Relaxed structures from a DFT study of InMe3 adsorbed on bare Ge(100), with buckled dimers (p(2×2))

They can include metastable forms and reference structures, such as a clean host or a free molecule. Learned potentials proposed many of the starting structures, and made any amorphous part.

A slab (C3Ge56H25In), relaxed in r2SCAN+rVV10 with the first 32 atoms held:
85
Lattice="11.3135 0 0 0 11.3135 0 0 0 31" pbc="T T F"
H 3.683 0.842 5.007
H 9.322 0.855 5
H 4.815 1.974 5.007
H 10.459 1.992 5
H 0.855 3.665 5
H 6.498 3.683 5.007
H 1.992 4.802 5
H 7.63 4.815 5.007
H 3.665 6.511 5
H 9.34 6.498 5.007
H 4.802 7.649 5
H 10.472 7.63 5.007
H 0.842 9.34 5.007
H 6.511 9.322 5
H 1.974 10.472 5.007
H 7.649 10.459 5
Ge 2.828 0 5.938
Ge 8.485 0 5.938
Ge 0 2.828 5.938
Ge 5.657 2.828 5.938
Ge 2.828 5.657 5.938
Ge 8.485 5.657 5.938
Ge 0 8.485 5.938
Ge 5.657 8.485 5.938
Ge 1.414 1.414 7.353
Ge 7.071 1.414 7.353
Ge 4.243 4.243 7.353
Ge 9.899 4.243 7.353
Ge 1.414 7.071 7.353
Ge 7.071 7.071 7.353
Ge 4.243 9.899 7.353
Ge 9.899 9.899 7.353
Ge 11.306 0.013 8.759
Ge 8.525 2.784 8.76
Ge 2.781 2.876 8.756
Ge 0.002 5.655 8.767
Ge 5.644 5.664 8.758
Ge 2.872 8.444 8.761
Ge 8.445 8.525 8.761
Ge 5.676 11.294 8.757
Ge 4.228 1.431 10.057
Ge 7.102 4.237 10.08
Ge 9.873 7.101 10.099
Ge 1.423 9.87 10.081
Ge 9.915 1.388 10.261
Ge 1.392 4.263 10.262
Ge 4.268 7.053 10.261
Ge 7.056 9.913 10.267
Ge 2.84 0.002 11.437
Ge 5.658 2.82 11.435
Ge 8.497 5.636 11.477
Ge 0.024 8.475 11.48
Ge 11.274 2.856 11.712
Ge 2.799 5.694 11.712
Ge 5.686 8.457 11.731
Ge 8.511 11.282 11.731
Ge 1.482 1.38 12.986
Ge 7.136 1.582 13.033
Ge 4.269 4.167 12.986
Ge 4.071 9.828 13.035
Ge 9.777 4.298 13.053
Ge 7.278 7.107 13.094
Ge 1.356 7.188 13.055
Ge 9.854 9.687 13.097
Ge 5.065 0.586 13.839
Ge 6.413 4.965 13.845
Ge 0.684 10.548 13.846
Ge 3.323 2.325 14.328
Ge 10.787 6.178 14.273
Ge 8.09 3.268 14.633
Ge 2.384 8.876 14.636
Ge 8.976 7.986 14.757
H 1.001 4.62 15.458
C 0.303 5.35 15.893
H 10.881 4.832 16.508
H 0.854 6.082 16.483
In 2.559 3.143 16.742
H 3.744 5.571 16.676
H 0.166 1.88 16.811
C 3.756 4.792 17.44
C 0.963 1.944 17.552
H 4.786 4.462 17.581
H 1.331 0.937 17.753
H 3.375 5.2 18.375
H 0.566 2.373 18.471

A slab (C3Ge56H25In), relaxed in r2SCAN+rVV10 with the first 32 atoms held:
85
Lattice="11.3135 0 0 0 11.3135 0 0 0 31" pbc="T T F"
H 3.683 0.842 5.007
H 9.322 0.855 5
H 4.815 1.974 5.007
H 10.459 1.992 5
H 0.855 3.665 5
H 6.498 3.683 5.007
H 1.992 4.802 5
H 7.63 4.815 5.007
H 3.665 6.511 5
H 9.34 6.498 5.007
H 4.802 7.649 5
H 10.472 7.63 5.007
H 0.842 9.34 5.007
H 6.511 9.322 5
H 1.974 10.472 5.007
H 7.649 10.459 5
Ge 2.828 0 5.938
Ge 8.485 0 5.938
Ge 0 2.828 5.938
Ge 5.657 2.828 5.938
Ge 2.828 5.657 5.938
Ge 8.485 5.657 5.938
Ge 0 8.485 5.938
Ge 5.657 8.485 5.938
Ge 1.414 1.414 7.353
Ge 7.071 1.414 7.353
Ge 4.243 4.243 7.353
Ge 9.899 4.243 7.353
Ge 1.414 7.071 7.353
Ge 7.071 7.071 7.353
Ge 4.243 9.899 7.353
Ge 9.899 9.899 7.353
Ge 11.311 0.001 8.767
Ge 8.532 2.781 8.756
Ge 2.79 2.872 8.761
Ge 0.008 5.644 8.758
Ge 5.637 5.676 8.756
Ge 2.868 8.445 8.76
Ge 8.441 8.527 8.76
Ge 5.67 11.307 8.76
Ge 4.215 1.423 10.086
Ge 7.086 4.227 10.055
Ge 9.895 7.104 10.076
Ge 1.444 9.872 10.099
Ge 9.92 1.391 10.262
Ge 1.399 4.268 10.259
Ge 4.256 7.057 10.267
Ge 7.045 9.917 10.263
Ge 5.664 2.84 11.444
Ge 8.473 5.663 11.425
Ge 2.816 0.024 11.481
Ge 11.294 8.495 11.478
Ge 0.037 2.801 11.707
Ge 2.802 5.686 11.731
Ge 5.625 8.511 11.732
Ge 8.515 11.273 11.716
Ge 7.038 1.478 12.998
Ge 4.174 4.073 13.037
Ge 9.817 4.272 12.967
Ge 7.24 7.136 13.031
Ge 1.527 1.359 13.055
Ge 1.452 7.276 13.096
Ge 9.956 9.773 13.055
Ge 4.028 9.854 13.097
Ge 4.887 0.683 13.846
Ge 6.245 5.066 13.842
Ge 10.623 6.407 13.838
Ge 7.988 3.325 14.329
Ge 0.519 10.789 14.275
Ge 3.217 2.385 14.634
Ge 8.927 8.084 14.635
Ge 2.328 8.977 14.758
H 10.205 0.925 15.475
C 11.005 0.299 15.897
H 0.176 3.804 16.175
H 0.409 0.917 16.438
H 10.563 10.869 16.559
In 9.037 2.779 16.713
C 10.798 3.993 17
H 10.517 5.048 16.981
H 7.677 0.516 17.333
C 7.96 1.375 17.941
H 11.297 3.771 17.942
H 7.051 1.844 18.321
H 8.571 1.042 18.778

A slab (C3Ge56H25In), relaxed in r2SCAN+rVV10 with the first 32 atoms held:
85
Lattice="11.3135 0 0 0 11.3135 0 0 0 31" pbc="T T F"
H 3.683 0.842 5.007
H 9.322 0.855 5
H 4.815 1.974 5.007
H 10.459 1.992 5
H 0.855 3.665 5
H 6.498 3.683 5.007
H 1.992 4.802 5
H 7.63 4.815 5.007
H 3.665 6.511 5
H 9.34 6.498 5.007
H 4.802 7.649 5
H 10.472 7.63 5.007
H 0.842 9.34 5.007
H 6.511 9.322 5
H 1.974 10.472 5.007
H 7.649 10.459 5
Ge 2.828 0 5.938
Ge 8.485 0 5.938
Ge 0 2.828 5.938
Ge 5.657 2.828 5.938
Ge 2.828 5.657 5.938
Ge 8.485 5.657 5.938
Ge 0 8.485 5.938
Ge 5.657 8.485 5.938
Ge 1.414 1.414 7.353
Ge 7.071 1.414 7.353
Ge 4.243 4.243 7.353
Ge 9.899 4.243 7.353
Ge 1.414 7.071 7.353
Ge 7.071 7.071 7.353
Ge 4.243 9.899 7.353
Ge 9.899 9.899 7.353
Ge 11.303 0.014 8.758
Ge 8.524 2.788 8.755
Ge 2.786 2.871 8.759
Ge 0.005 5.656 8.763
Ge 5.649 5.661 8.765
Ge 2.875 8.44 8.757
Ge 8.444 8.527 8.765
Ge 5.672 11.293 8.757
Ge 4.242 1.438 10.066
Ge 7.11 4.229 10.089
Ge 9.872 7.09 10.097
Ge 1.436 9.88 10.072
Ge 9.908 1.393 10.253
Ge 1.391 4.266 10.258
Ge 4.264 7.054 10.262
Ge 7.044 9.909 10.272
Ge 2.838 0.011 11.439
Ge 5.649 2.835 11.448
Ge 8.461 5.69 11.488
Ge 0.007 8.499 11.47
Ge 8.473 0.009 11.72
Ge 11.262 2.868 11.702
Ge 2.821 5.663 11.714
Ge 5.674 8.453 11.741
Ge 1.459 1.386 12.981
Ge 4.338 4.189 12.984
Ge 4.069 9.843 13.031
Ge 7.135 1.621 13.058
Ge 9.697 4.222 13.074
Ge 7.176 7.009 13.09
Ge 1.422 7.218 13.054
Ge 9.82 9.727 13.066
Ge 5.067 0.602 13.815
Ge 10.589 6.352 13.847
Ge 0.646 10.565 13.858
Ge 3.332 2.328 14.274
Ge 6.206 5.092 14.303
Ge 8.021 3.297 14.721
Ge 8.879 8.022 14.658
Ge 2.381 8.913 14.665
H 0.401 4.374 15.859
H 4.564 6.231 15.934
H 1.58 5.699 15.986
C 5.48 5.653 16.065
C 1.193 4.803 16.476
In 2.811 3.364 16.628
H 6.21 6.267 16.594
H 5.287 4.769 16.68
H 0.797 5.071 17.455
H 4.925 2.506 18.139
C 3.91 2.804 18.4
H 3.41 1.957 18.872
H 3.94 3.633 19.105

A slab (C3Ge56H25In), relaxed in r2SCAN+rVV10 with the first 32 atoms held:
85
Lattice="11.3135 0 0 0 11.3135 0 0 0 31" pbc="T T F"
H 3.683 0.842 5.007
H 9.322 0.855 5
H 4.815 1.974 5.007
H 10.459 1.992 5
H 0.855 3.665 5
H 6.498 3.683 5.007
H 1.992 4.802 5
H 7.63 4.815 5.007
H 3.665 6.511 5
H 9.34 6.498 5.007
H 4.802 7.649 5
H 10.472 7.63 5.007
H 0.842 9.34 5.007
H 6.511 9.322 5
H 1.974 10.472 5.007
H 7.649 10.459 5
Ge 2.828 0 5.938
Ge 8.485 0 5.938
Ge 0 2.828 5.938
Ge 5.657 2.828 5.938
Ge 2.828 5.657 5.938
Ge 8.485 5.657 5.938
Ge 0 8.485 5.938
Ge 5.657 8.485 5.938
Ge 1.414 1.414 7.353
Ge 7.071 1.414 7.353
Ge 4.243 4.243 7.353
Ge 9.899 4.243 7.353
Ge 1.414 7.071 7.353
Ge 7.071 7.071 7.353
Ge 4.243 9.899 7.353
Ge 9.899 9.899 7.353
Ge 11.304 0.012 8.758
Ge 8.527 2.784 8.76
Ge 2.783 2.875 8.761
Ge 0.015 5.643 8.761
Ge 5.643 5.667 8.758
Ge 2.867 8.446 8.761
Ge 8.45 8.521 8.758
Ge 5.664 11.309 8.762
Ge 4.217 1.44 10.086
Ge 7.086 4.224 10.074
Ge 9.887 7.088 10.082
Ge 1.424 9.879 10.081
Ge 9.929 1.4 10.264
Ge 1.398 4.261 10.275
Ge 4.252 7.042 10.26
Ge 7.058 9.917 10.25
Ge 8.531 5.599 11.439
Ge 5.662 2.83 11.47
Ge 0.032 8.457 11.46
Ge 2.829 11.304 11.463
Ge 8.483 0.005 11.709
Ge 11.31 2.832 11.739
Ge 2.821 5.666 11.741
Ge 5.658 8.485 11.695
Ge 7.214 7.04 12.973
Ge 9.944 9.798 13.015
Ge 4.096 9.866 13.041
Ge 1.588 1.452 13.068
Ge 7.105 1.569 13.052
Ge 4.213 4.088 13.07
Ge 9.766 4.254 13.062
Ge 1.389 7.204 13.062
Ge 6.37 4.918 13.848
Ge 4.977 0.682 13.865
Ge 0.772 10.612 13.861
Ge 10.85 6.109 14.26
Ge 9.104 7.919 14.368
Ge 2.419 8.881 14.646
Ge 3.283 2.386 14.69
Ge 8.081 3.252 14.653
H 6.819 10.876 15.654
H 0.766 4.847 16.094
C 0.006 5.63 16.112
H 5.272 10.063 16.082
In 7.294 8.243 16.209
C 6.326 10.187 16.342
H 10.437 5.26 16.633
H 0.402 6.502 16.632
H 7.202 5.603 17.006
H 5.599 6.35 17.22
C 6.674 6.498 17.333
H 6.394 10.581 17.357
H 6.887 6.669 18.39

A slab (C3Ge56H25In), relaxed in r2SCAN+rVV10 with the first 32 atoms held:
85
Lattice="11.3135 0 0 0 11.3135 0 0 0 31" pbc="T T F"
H 3.683 0.842 5.007
H 9.322 0.855 5
H 4.815 1.974 5.007
H 10.459 1.992 5
H 0.855 3.665 5
H 6.498 3.683 5.007
H 1.992 4.802 5
H 7.63 4.815 5.007
H 3.665 6.511 5
H 9.34 6.498 5.007
H 4.802 7.649 5
H 10.472 7.63 5.007
H 0.842 9.34 5.007
H 6.511 9.322 5
H 1.974 10.472 5.007
H 7.649 10.459 5
Ge 2.828 0 5.938
Ge 8.485 0 5.938
Ge 0 2.828 5.938
Ge 5.657 2.828 5.938
Ge 2.828 5.657 5.938
Ge 8.485 5.657 5.938
Ge 0 8.485 5.938
Ge 5.657 8.485 5.938
Ge 1.414 1.414 7.353
Ge 7.071 1.414 7.353
Ge 4.243 4.243 7.353
Ge 9.899 4.243 7.353
Ge 1.414 7.071 7.353
Ge 7.071 7.071 7.353
Ge 4.243 9.899 7.353
Ge 9.899 9.899 7.353
Ge 11.294 0.019 8.757
Ge 8.525 2.788 8.76
Ge 2.784 2.869 8.76
Ge 0.013 5.65 8.759
Ge 5.655 5.659 8.767
Ge 2.876 8.438 8.756
Ge 8.445 8.529 8.761
Ge 5.664 11.3 8.759
Ge 4.236 1.445 10.08
Ge 7.099 4.214 10.098
Ge 9.87 7.078 10.082
Ge 1.43 9.883 10.057
Ge 9.913 1.401 10.267
Ge 1.388 4.26 10.261
Ge 4.263 7.049 10.262
Ge 7.054 9.925 10.261
Ge 2.817 0.001 11.435
Ge 0.001 8.496 11.439
Ge 5.635 2.84 11.478
Ge 8.473 5.679 11.478
Ge 8.458 0.032 11.732
Ge 11.282 2.855 11.732
Ge 2.857 5.618 11.713
Ge 5.695 8.458 11.711
Ge 1.583 1.482 13.034
Ge 1.383 7.142 12.99
Ge 9.831 9.73 13.035
Ge 4.169 9.931 12.984
Ge 7.111 1.625 13.097
Ge 4.299 4.122 13.054
Ge 9.688 4.202 13.096
Ge 7.189 7.015 13.052
Ge 4.968 0.76 13.844
Ge 10.55 6.345 13.845
Ge 0.589 10.724 13.841
Ge 6.179 5.135 14.274
Ge 2.33 8.984 14.33
Ge 3.27 2.434 14.634
Ge 8.876 8.043 14.634
Ge 7.988 3.325 14.759
H 4.619 6.667 15.45
C 5.348 5.97 15.889
H 4.828 5.238 16.507
H 6.079 6.524 16.479
H 5.601 9.444 16.641
In 3.177 8.244 16.742
H 1.921 5.85 16.856
C 4.822 9.471 17.404
H 4.484 10.502 17.516
C 2.006 6.649 17.593
H 1.004 7.014 17.825
H 5.232 9.119 18.349
H 2.465 6.256 18.499

A slab (C3Ge56H25In), relaxed in r2SCAN+rVV10 with the first 32 atoms held:
85
Lattice="11.3135 0 0 0 11.3135 0 0 0 31" pbc="T T F"
H 3.683 0.842 5.007
H 9.322 0.855 5
H 4.815 1.974 5.007
H 10.459 1.992 5
H 0.855 3.665 5
H 6.498 3.683 5.007
H 1.992 4.802 5
H 7.63 4.815 5.007
H 3.665 6.511 5
H 9.34 6.498 5.007
H 4.802 7.649 5
H 10.472 7.63 5.007
H 0.842 9.34 5.007
H 6.511 9.322 5
H 1.974 10.472 5.007
H 7.649 10.459 5
Ge 2.828 0 5.938
Ge 8.485 0 5.938
Ge 0 2.828 5.938
Ge 5.657 2.828 5.938
Ge 2.828 5.657 5.938
Ge 8.485 5.657 5.938
Ge 0 8.485 5.938
Ge 5.657 8.485 5.938
Ge 1.414 1.414 7.353
Ge 7.071 1.414 7.353
Ge 4.243 4.243 7.353
Ge 9.899 4.243 7.353
Ge 1.414 7.071 7.353
Ge 7.071 7.071 7.353
Ge 4.243 9.899 7.353
Ge 9.899 9.899 7.353
Ge 11.308 0.007 8.762
Ge 8.521 2.793 8.758
Ge 2.785 2.87 8.76
Ge 0.012 5.647 8.758
Ge 5.643 5.671 8.762
Ge 2.875 8.439 8.762
Ge 8.446 8.524 8.761
Ge 5.667 11.3 8.758
Ge 4.223 1.429 10.075
Ge 7.088 4.229 10.083
Ge 9.879 7.08 10.081
Ge 1.439 9.873 10.086
Ge 9.917 1.402 10.25
Ge 1.401 4.273 10.264
Ge 4.261 7.055 10.275
Ge 7.042 9.909 10.26
Ge 5.599 2.873 11.442
Ge 2.828 0.005 11.47
Ge 8.457 5.689 11.46
Ge 11.303 8.485 11.463
Ge 8.485 0.001 11.695
Ge 0.005 2.827 11.708
Ge 2.833 5.653 11.74
Ge 5.667 8.478 11.742
Ge 7.043 1.558 12.978
Ge 9.8 4.289 13.014
Ge 9.867 9.753 13.042
Ge 1.569 1.45 13.053
Ge 4.256 4.111 13.064
Ge 7.204 7.046 13.062
Ge 1.454 7.246 13.068
Ge 4.089 9.871 13.07
Ge 4.919 0.715 13.847
Ge 10.614 6.43 13.861
Ge 0.682 10.635 13.864
Ge 6.112 5.193 14.262
Ge 7.925 3.448 14.371
Ge 8.883 8.076 14.647
Ge 3.253 2.426 14.654
Ge 2.387 8.941 14.69
H 10.874 1.119 15.654
C 5.63 5.662 16.113
H 4.854 6.43 16.094
H 10.048 10.905 16.121
In 8.245 1.632 16.209
C 10.181 0.65 16.354
H 5.248 4.782 16.63
H 6.503 6.047 16.638
H 5.609 1.59 17.03
H 6.324 11.284 17.227
C 6.496 1.042 17.345
H 10.578 0.74 17.366
H 6.684 1.243 18.401

A slab (C3Ge56H25In), relaxed in r2SCAN+rVV10 with the first 32 atoms held:
85
Lattice="11.3135 0 0 0 11.3135 0 0 0 31" pbc="T T F"
H 3.683 0.842 5.007
H 9.322 0.855 5
H 4.815 1.974 5.007
H 10.459 1.992 5
H 0.855 3.665 5
H 6.498 3.683 5.007
H 1.992 4.802 5
H 7.63 4.815 5.007
H 3.665 6.511 5
H 9.34 6.498 5.007
H 4.802 7.649 5
H 10.472 7.63 5.007
H 0.842 9.34 5.007
H 6.511 9.322 5
H 1.974 10.472 5.007
H 7.649 10.459 5
Ge 2.828 0 5.938
Ge 8.485 0 5.938
Ge 0 2.828 5.938
Ge 5.657 2.828 5.938
Ge 2.828 5.657 5.938
Ge 8.485 5.657 5.938
Ge 0 8.485 5.938
Ge 5.657 8.485 5.938
Ge 1.414 1.414 7.353
Ge 7.071 1.414 7.353
Ge 4.243 4.243 7.353
Ge 9.899 4.243 7.353
Ge 1.414 7.071 7.353
Ge 7.071 7.071 7.353
Ge 4.243 9.899 7.353
Ge 9.899 9.899 7.353
Ge 11.308 0.007 8.762
Ge 8.521 2.793 8.757
Ge 2.785 2.871 8.76
Ge 0.012 5.647 8.758
Ge 5.643 5.671 8.762
Ge 2.875 8.439 8.761
Ge 8.446 8.524 8.761
Ge 5.666 11.3 8.758
Ge 4.222 1.428 10.075
Ge 7.087 4.228 10.083
Ge 9.878 7.078 10.08
Ge 1.438 9.872 10.085
Ge 9.917 1.402 10.249
Ge 1.401 4.273 10.263
Ge 4.261 7.055 10.275
Ge 7.043 9.909 10.26
Ge 5.598 2.873 11.441
Ge 2.827 0.004 11.469
Ge 8.455 5.688 11.459
Ge 11.302 8.483 11.463
Ge 8.485 0.002 11.694
Ge 0.005 2.828 11.708
Ge 2.833 5.654 11.74
Ge 5.667 8.479 11.741
Ge 7.045 1.56 12.976
Ge 9.801 4.292 13.013
Ge 9.869 9.754 13.04
Ge 1.57 1.451 13.052
Ge 4.256 4.112 13.063
Ge 7.205 7.048 13.062
Ge 1.456 7.248 13.068
Ge 4.091 9.874 13.069
Ge 4.922 0.717 13.847
Ge 10.616 6.432 13.86
Ge 0.684 10.636 13.864
Ge 6.112 5.195 14.261
Ge 7.925 3.451 14.37
Ge 8.883 8.078 14.646
Ge 3.254 2.426 14.654
Ge 2.39 8.943 14.69
H 10.872 1.128 15.645
C 5.629 5.663 16.112
H 4.85 6.427 16.094
H 10.054 10.907 16.106
In 8.241 1.626 16.198
C 10.18 0.653 16.343
H 5.251 4.78 16.629
H 6.501 6.051 16.637
H 5.603 1.578 17.011
H 6.311 11.266 17.177
C 6.487 1.02 17.317
H 10.576 0.741 17.356
H 6.671 1.199 18.378

A slab (C3Ge56H25In), relaxed in r2SCAN+rVV10 with the first 32 atoms held:
85
Lattice="11.3135 0 0 0 11.3135 0 0 0 31" pbc="T T F"
H 3.683 0.842 5.007
H 9.322 0.855 5
H 4.815 1.974 5.007
H 10.459 1.992 5
H 0.855 3.665 5
H 6.498 3.683 5.007
H 1.992 4.802 5
H 7.63 4.815 5.007
H 3.665 6.511 5
H 9.34 6.498 5.007
H 4.802 7.649 5
H 10.472 7.63 5.007
H 0.842 9.34 5.007
H 6.511 9.322 5
H 1.974 10.472 5.007
H 7.649 10.459 5
Ge 2.828 0 5.938
Ge 8.485 0 5.938
Ge 0 2.828 5.938
Ge 5.657 2.828 5.938
Ge 2.828 5.657 5.938
Ge 8.485 5.657 5.938
Ge 0 8.485 5.938
Ge 5.657 8.485 5.938
Ge 1.414 1.414 7.353
Ge 7.071 1.414 7.353
Ge 4.243 4.243 7.353
Ge 9.899 4.243 7.353
Ge 1.414 7.071 7.353
Ge 7.071 7.071 7.353
Ge 4.243 9.899 7.353
Ge 9.899 9.899 7.353
Ge 11.299 0.01 8.758
Ge 8.526 2.789 8.754
Ge 2.786 2.87 8.765
Ge 0.02 5.642 8.757
Ge 5.653 5.664 8.765
Ge 2.873 8.438 8.757
Ge 8.442 8.528 8.76
Ge 5.657 11.308 8.763
Ge 4.222 1.44 10.097
Ge 7.084 4.2 10.089
Ge 9.874 7.07 10.067
Ge 1.433 9.876 10.072
Ge 9.92 1.404 10.252
Ge 1.403 4.269 10.272
Ge 4.259 7.049 10.261
Ge 7.046 9.922 10.258
Ge 8.477 5.662 11.447
Ge 11.301 8.475 11.439
Ge 5.623 2.849 11.49
Ge 2.812 11.306 11.47
Ge 8.445 0.052 11.703
Ge 11.303 2.841 11.72
Ge 2.86 5.639 11.739
Ge 5.65 8.493 11.714
Ge 7.125 6.975 12.984
Ge 1.471 7.244 13.031
Ge 9.928 9.855 12.982
Ge 1.585 1.494 13.065
Ge 7.093 1.615 13.079
Ge 4.304 4.138 13.087
Ge 9.692 4.179 13.057
Ge 4.095 9.891 13.054
Ge 4.96 0.725 13.845
Ge 10.71 6.248 13.811
Ge 0.748 10.668 13.859
Ge 6.22 5.108 14.302
Ge 8.986 7.982 14.273
Ge 3.291 2.434 14.655
Ge 8.016 3.295 14.722
Ge 2.4 8.931 14.665
H 5.087 6.752 15.939
H 5.609 9.63 15.941
H 6.889 10.859 16.02
C 5.651 5.825 16.065
C 6.451 9.998 16.531
H 5.019 5.098 16.578
In 7.938 8.425 16.64
H 6.53 5.996 16.695
H 6.096 10.295 17.517
H 8.836 6.258 18.038
C 8.567 7.266 18.351
H 9.445 7.738 18.793
H 7.775 7.221 19.098

A slab (C3Ge56H25In), relaxed in r2SCAN+rVV10 with the first 32 atoms held:
85
Lattice="11.3135 0 0 0 11.3135 0 0 0 31" pbc="T T F"
H 3.683 0.842 5.007
H 9.322 0.855 5
H 4.815 1.974 5.007
H 10.459 1.992 5
H 0.855 3.665 5
H 6.498 3.683 5.007
H 1.992 4.802 5
H 7.63 4.815 5.007
H 3.665 6.511 5
H 9.34 6.498 5.007
H 4.802 7.649 5
H 10.472 7.63 5.007
H 0.842 9.34 5.007
H 6.511 9.322 5
H 1.974 10.472 5.007
H 7.649 10.459 5
Ge 2.828 0 5.938
Ge 8.485 0 5.938
Ge 0 2.828 5.938
Ge 5.657 2.828 5.938
Ge 2.828 5.657 5.938
Ge 8.485 5.657 5.938
Ge 0 8.485 5.938
Ge 5.657 8.485 5.938
Ge 1.414 1.414 7.353
Ge 7.071 1.414 7.353
Ge 4.243 4.243 7.353
Ge 9.899 4.243 7.353
Ge 1.414 7.071 7.353
Ge 7.071 7.071 7.353
Ge 4.243 9.899 7.353
Ge 9.899 9.899 7.353
Ge 11.303 0.014 8.758
Ge 8.524 2.788 8.754
Ge 2.785 2.871 8.759
Ge 0.005 5.657 8.763
Ge 5.65 5.661 8.765
Ge 2.875 8.44 8.757
Ge 8.444 8.528 8.765
Ge 5.671 11.293 8.757
Ge 4.243 1.439 10.066
Ge 7.112 4.229 10.089
Ge 9.873 7.091 10.097
Ge 1.437 9.881 10.072
Ge 9.909 1.394 10.252
Ge 1.391 4.267 10.258
Ge 4.264 7.054 10.261
Ge 7.044 9.91 10.272
Ge 2.838 0.012 11.439
Ge 5.651 2.837 11.447
Ge 8.464 5.691 11.489
Ge 0.007 8.501 11.47
Ge 8.472 0.01 11.72
Ge 11.261 2.869 11.702
Ge 2.82 5.663 11.713
Ge 5.674 8.454 11.739
Ge 1.458 1.385 12.981
Ge 4.338 4.188 12.983
Ge 4.069 9.842 13.03
Ge 7.134 1.622 13.057
Ge 9.698 4.221 13.078
Ge 7.175 7.009 13.087
Ge 1.422 7.219 13.054
Ge 9.819 9.728 13.066
Ge 5.065 0.603 13.811
Ge 10.588 6.353 13.845
Ge 0.645 10.565 13.859
Ge 3.331 2.327 14.272
Ge 6.205 5.094 14.302
Ge 8.018 3.298 14.722
Ge 8.879 8.022 14.655
Ge 2.382 8.913 14.665
H 1.654 5.698 15.94
H 4.56 6.232 15.932
H 0.435 4.407 15.987
C 5.484 5.665 16.062
C 1.283 4.847 16.516
In 2.868 3.372 16.635
H 6.211 6.294 16.578
H 5.306 4.787 16.691
H 0.968 5.189 17.501
H 5.024 2.479 18.055
C 4.016 2.757 18.358
H 3.537 1.886 18.808
H 4.061 3.556 19.096
